Relaxed crystal structures

CaB2C4 (Amm2), relaxed in r2SCAN:
{"group": "Amm2", "cell": {"a": 3.958, "b": 9.573, "c": 3.961}, "sites": [["Ca", "2a", 0, 0, 0], ["B", "4e", 0.5, 0.1758, 0.2518], ["C", "4e", 0.5, 0.1678, 0.8656], ["C", "4e", 0.5, 0.0752, 0.5703]]}

CaBe3O4 (C2), relaxed in r2SCAN:
{"group": "C2", "cell": {"a": 7.819, "b": 4.636, "c": 5.728, "beta": 128.66}, "sites": [["Ca", "2a", 0, 0.531, 0], ["Be", "4c", 0.1117, 0.0377, 0.3619], ["Be", "2b", 0, 0.5449, 0.5], ["O", "2a", 0, 0.0226, 0], ["O", "2b", 0, 0.876, 0.5], ["O", "4c", 0.1472, 0.376, 0.4591]]}

CaBe2O3 (Aea2), relaxed in r2SCAN:
{"group": "Aea2", "cell": {"a": 5.07, "b": 9.174, "c": 4.717}, "sites": [["Ca", "4a", 0, 0, 0.75], ["Be", "8b", 0.9221, 0.1844, 0.2572], ["O", "8b", 0.8614, 0.2193, 0.5924], ["O", "4a", 0, 0, 0.2426]]}

CaGe(BO3)2 (P-31c), relaxed in r2SCAN:
{"group": "P-31c", "cell": {"a": 4.704, "c": 10.488}, "sites": [["Ca", "2c", "1/3", "2/3", 0.25], ["Ge", "2b", 0, 0, 0], ["B", "4f", "2/3", "1/3", 0.0981], ["O", "12i", 0.933, 0.2877, 0.1054]]}
